Relaxed crystal structures

LiAgSc2Se2S2 (R-3m), relaxed in HSE06:
{"group": "R-3m", "cell": {"a": 3.808, "c": 38.161}, "sites": [["Ag", "3a", 0, 0, 0], ["Li", "3b", 0, 0, 0.5], ["Sc", "6c", 0, 0, 0.2512], ["Se", "6c", 0, 0, 0.1233], ["S", "6c", 0, 0, 0.3793]]}

Li4AgAlAs2Se (Cccm), relaxed in HSE06:
{"group": "Cccm", "cell": {"a": 6.046, "b": 18.12, "c": 6.051}, "sites": [["Al", "4a", 0, 0, 0.25], ["Ag", "4b", 0, 0.5, 0.25], ["As", "8l", 0.2158, 0.0828, 0], ["Se", "4f", 0.25, 0.75, 0], ["Li", "8h", 0, 0.1729, 0.25], ["Li", "8h", 0, 0.3366, 0.25]]}

Li4AgGaAs2Se (Cccm), relaxed in HSE06:
{"group": "Cccm", "cell": {"a": 6.106, "b": 18.059, "c": 6.074}, "sites": [["Ga", "4a", 0, 0, 0.25], ["Ag", "4b", 0, 0.5, 0.25], ["As", "8l", 0.2188, 0.0833, 0], ["Se", "4f", 0.25, 0.75, 0], ["Li", "8h", 0, 0.1724, 0.25], ["Li", "8h", 0, 0.3359, 0.25]]}

Ba2AgAsSe (P63/mmc), relaxed in HSE06:
{"group": "P6_3/mmc", "cell": {"a": 4.651, "c": 16.71}, "sites": [["Se", "2a", 0, 0, 0], ["Ag", "2b", 0, 0, 0.25], ["As", "2d", "1/3", "2/3", 0.75], ["Ba", "4f", "1/3", "2/3", 0.1152]]}

Ca2AgAsSe (P63/mmc), relaxed in HSE06:
{"group": "P6_3/mmc", "cell": {"a": 4.397, "c": 14.574}, "sites": [["Ca", "4f", "1/3", "2/3", 0.6141], ["Ag", "2b", 0, 0, 0.25], ["As", "2c", "1/3", "2/3", 0.25], ["Se", "2a", 0, 0, 0]]}

LiCa4AgAs2Se2 (Pmmn), relaxed in HSE06:
{"group": "Pmmn", "origin": 2, "cell": {"a": 4.339, "b": 14.518, "c": 7.514}, "sites": [["Ag", "2a", 0.25, 0.25, 0.7529], ["Li", "2b", 0.25, 0.75, 0.7541], ["As", "2a", 0.25, 0.25, 0.0953], ["As", "2b", 0.25, 0.75, 0.4303], ["Se", "4e", 0.25, -0.0013, 0.7514], ["Ca", "4e", 0.25, 0.1142, 0.4172], ["Ca", "4e", 0.25, 0.6155, 0.0834]]}

LiSr4AgAs2Se2 (Pmmn), relaxed in HSE06:
{"group": "Pmmn", "origin": 2, "cell": {"a": 4.484, "b": 15.532, "c": 7.755}, "sites": [["Ag", "2a", 0.25, 0.25, 0.7522], ["Li", "2b", 0.25, 0.75, 0.7533], ["As", "2a", 0.25, 0.25, 0.0922], ["As", "2b", 0.25, 0.75, 0.4267], ["Se", "4e", 0.25, -0.0013, 0.7508], ["Sr", "4e", 0.25, 0.1143, 0.4179], ["Sr", "4e", 0.25, 0.6157, 0.0845]]}

Sr4AgAsSeS2 (P63/mmc), relaxed in HSE06:
{"group": "P6_3/mmc", "cell": {"a": 4.422, "c": 29.389}, "sites": [["Se", "2a", 0, 0, 0], ["Sr", "4f", "1/3", "2/3", 0.0617], ["S", "4f", "1/3", "2/3", 0.6194], ["Sr", "4e", 0, 0, 0.1772], ["As", "2c", "1/3", "2/3", 0.25], ["Ag", "2d", "1/3", "2/3", 0.75]]}

Sr2AgAlAs2Se (R3m), relaxed in HSE06:
{"group": "R3m", "cell": {"a": 4.359, "c": 32.897}, "sites": [["Se", "3a", 0, 0, 0], ["Sr", "3a", 0, 0, 0.3864], ["Sr", "3a", 0, 0, 0.6083], ["As", "3a", 0, 0, 0.782], ["As", "3a", 0, 0, 0.2201], ["Al", "3a", 0, 0, 0.1465], ["Ag", "3a", 0, 0, 0.8671]]}

Sr2AgAlAs2Se (P2/m), relaxed in HSE06:
{"group": "P2/m", "cell": {"a": 7.586, "b": 4.284, "c": 11.259, "beta": 103.01}, "sites": [["Se", "1a", 0, 0, 0], ["Se", "1e", 0.5, 0.5, 0], ["Sr", "2m", 0.3924, 0, 0.1706], ["Sr", "2n", 0.8839, 0.5, 0.1649], ["As", "2m", 0.8029, 0, 0.3507], ["As", "2n", 0.2627, 0.5, 0.339], ["Al", "2m", 0.1411, 0, 0.422], ["Ag", "2n", 0.6228, 0.5, 0.4075]]}

Ca3AgAlAs2Se2 (P2/m), relaxed in HSE06:
{"group": "P2/m", "cell": {"a": 7.37, "b": 4.187, "c": 14.111, "beta": 99.88}, "sites": [["Ca", "1a", 0, 0, 0], ["Ca", "1e", 0.5, 0.5, 0], ["Se", "2m", 0.7072, 0, 0.1229], ["Se", "2n", 0.2083, 0.5, 0.123], ["Ca", "2m", 0.4103, 0, 0.2475], ["Ca", "2n", 0.9193, 0.5, 0.2441], ["As", "2m", 0.105, 0, 0.3795], ["As", "2n", 0.6384, 0.5, 0.37], ["Al", "2m", 0.8085, 0, 0.4398], ["Ag", "2n", 0.3199, 0.5, 0.4303]]}

Ca2AgAsSe (P-6m2), relaxed in r2SCAN:
{"group": "P-6m2", "cell": {"a": 4.357, "c": 7.49}, "sites": [["Se", "1a", 0, 0, 0], ["Ag", "1b", 0, 0, 0.5], ["As", "1f", "2/3", "1/3", 0.5], ["Ca", "2h", "1/3", "2/3", 0.2358]]}

Ca3AgAlAs2Se2 (Cc), relaxed in HSE06:
{"group": "Cc", "cell": {"a": 12.666, "b": 10.083, "c": 7.119, "beta": 90.6}, "sites": [["Ca", "4a", 0.118, 0.1372, 0.51], ["Ca", "4a", 0.873, 0.8824, 0.5992], ["Ca", "4a", 0.0027, 0.5968, 0.2795], ["Al", "4a", 0.2824, 0.1123, 0.913], ["Ag", "4a", 0.6729, 0.8297, 0.1341], ["As", "4a", 0.3465, 0.0846, 0.5869], ["Se", "4a", 0.656, 0.9169, 0.477], ["As", "4a", 0.0895, 0.1443, -0.0679], ["Se", "4a", 0.8873, 0.8134, 0.0077]]}

Ca3AgAlAs2Se2 (P21/c), relaxed in HSE06:
{"group": "P2_1/a", "cell": {"a": 7.295, "b": 8.476, "c": 14.105, "beta": 99.81}, "sites": [["Ca", "4e", 0.2483, 0.1246, 0.0014], ["Se", "4e", 0.9556, 0.1221, 0.1236], ["Se", "4e", 0.9582, 0.629, 0.1224], ["Ca", "4e", 0.6549, 0.1195, 0.2425], ["Ca", "4e", 0.674, 0.6288, 0.2492], ["As", "4e", 0.3553, 0.1424, 0.3705], ["As", "4e", 0.3934, 0.6103, 0.3806], ["Al", "4e", 0.061, 0.1359, 0.4391], ["Ag", "4e", 0.056, 0.6103, 0.4291]]}
